Relaxed surfaces of Co3NiAlSi3 (Pm)

Miller indices refer to the conventional cell with roughly a = 5.3 Å, b = 2.9 Å, c = 6.0 Å, beta = 90.0°. A slab's termination, or an adsorbate's site, needn't be the most stable one. Unless it was free, the lattice is the bulk crystal's, which may come from another functional.

A (011) slab (3 Al, 9 Co, 3 Ni and 9 Si atoms, net moment 0.1 μB), relaxed in RPBE with the first 12 atoms held:
24
Lattice="5.5228 0 0 -0.0189 6.748 0 0 0 20.9251" pbc="T T F"
Al 4.509 3.784 5.824
Si 3.841 0.341 6.021
Co 0.037 1.713 6.449
Ni 2.782 2.34 6.647
Co 2.71 5.173 6.57
Co 5.477 5.744 6.835
Si 1.688 0.394 7.281
Si 1.056 3.719 7.291
Al 4.474 2.423 8.402
Si 3.812 5.782 8.395
Co 0.082 0.374 9.04
Co 2.682 3.864 9.095
Ni 2.717 1.009 9.275
Co 5.503 4.432 9.298
Si 1.019 2.422 9.922
Si 1.713 5.778 9.947
Al 4.401 1.082 11.046
Si 3.865 4.458 11.084
Co 2.622 2.527 11.592
Co 0.132 5.824 11.604
Co 0.009 3.092 11.84
Ni 2.715 6.398 11.961
Si 1.021 1.096 12.3
Si 1.717 4.411 12.38

A (011) slab (3 Al, 9 Co, 3 Ni and 9 Si atoms), relaxed in RPBE with the first 12 atoms held:
24
Lattice="5.5228 0 0 -0.0189 6.748 0 0 0 20.9251" pbc="T T F"
Si 1.018 1.09 6.047
Si 1.722 4.414 5.982
Ni 2.722 6.401 6.413
Co 0.002 3.093 6.504
Co 0.128 5.821 6.748
Co 2.629 2.522 6.752
Al 4.415 1.083 7.348
Si 3.86 4.454 7.306
Si 1.016 2.433 8.395
Si 1.709 5.789 8.404
Co 5.505 4.446 9.05
Ni 2.717 1.025 9.072
Co 0.11 0.403 9.296
Co 2.674 3.867 9.258
Si 3.822 5.802 9.868
Al 4.47 2.438 9.992
Si 1.67 0.409 11.121
Si 1.053 3.717 11.107
Co 5.466 5.741 11.49
Ni 2.784 2.347 11.737
Co 2.722 5.179 11.734
Co 0.027 1.731 11.953
Si 3.843 0.334 12.31
Al 4.501 3.81 12.562

A (011) slab with C added as an adsorbate (3 Al, 1 C, 9 Co, 3 Ni and 9 Si atoms), relaxed in RPBE with the first 12 atoms held:
25
Lattice="5.5228 0 0 -0.0189 6.748 0 0 0 20.9251" pbc="T T F"
Si 1.018 1.09 6.047
Si 1.722 4.414 5.982
Ni 2.722 6.401 6.413
Co 0.002 3.093 6.504
Co 0.128 5.821 6.748
Co 2.629 2.522 6.752
Al 4.415 1.083 7.348
Si 3.86 4.454 7.306
Si 1.016 2.433 8.395
Si 1.709 5.789 8.404
Co 5.505 4.446 9.05
Ni 2.717 1.025 9.072
Co 0.114 0.412 9.324
Co 2.668 3.867 9.269
Si 3.825 5.823 9.837
Al 4.45 2.455 10.004
Si 1.72 0.302 11.09
Si 1.034 3.676 11.096
Co 5.432 5.687 11.526
Co 2.786 5.081 11.703
Ni 2.762 2.275 11.766
Co 0.068 1.658 11.892
Si 3.826 0.391 12.555
Al 4.57 3.587 12.806
C 4.152 5.438 13.056

A (011) slab with C added as an adsorbate (3 Al, 1 C, 9 Co, 3 Ni and 9 Si atoms), relaxed in RPBE with the first 12 atoms held:
25
Lattice="5.5228 0 0 -0.0189 6.748 0 0 0 20.9251" pbc="T T F"
Si 1.018 1.09 6.047
Si 1.722 4.414 5.982
Ni 2.722 6.401 6.413
Co 0.002 3.093 6.504
Co 0.128 5.821 6.748
Co 2.629 2.522 6.752
Al 4.415 1.083 7.348
Si 3.86 4.454 7.306
Si 1.016 2.433 8.395
Si 1.709 5.789 8.404
Co 5.505 4.446 9.05
Ni 2.717 1.025 9.072
Co 2.664 3.88 9.271
Co 0.118 0.404 9.363
Al 4.456 2.467 9.918
Si 3.821 5.811 9.914
Si 1.747 0.265 11.134
Si 1.038 3.665 11.077
Co 5.46 5.632 11.514
Ni 2.784 2.303 11.669
Co 0.054 1.61 11.797
Co 2.755 5.1 11.781
Si 3.918 0.079 12.674
Al 4.546 3.716 12.728
C 4.125 1.831 13.08

A (011) slab with C added as an adsorbate (3 Al, 1 C, 9 Co, 3 Ni and 9 Si atoms), relaxed in RPBE with the first 12 atoms held:
25
Lattice="5.5228 0 0 -0.0189 6.748 0 0 0 20.9251" pbc="T T F"
Al 4.509 3.784 5.824
Si 3.841 0.341 6.021
Co 0.037 1.713 6.449
Ni 2.782 2.34 6.647
Co 2.71 5.173 6.57
Co 5.477 5.744 6.835
Si 1.688 0.394 7.281
Si 1.056 3.719 7.291
Al 4.474 2.423 8.402
Si 3.812 5.782 8.395
Co 0.082 0.374 9.04
Co 2.682 3.864 9.095
Ni 2.74 0.974 9.3
Co 5.493 4.438 9.325
Si 1.032 2.391 9.859
Si 1.685 5.771 9.986
Al 4.457 1.113 11.057
Si 3.836 4.514 11.097
Co 2.612 2.558 11.522
Co 0.062 3.174 11.73
Co 0.142 5.87 11.7
Ni 2.716 6.425 11.976
Si 1.017 1.135 12.57
Si 1.725 4.493 12.653
C 1.443 2.789 13.172
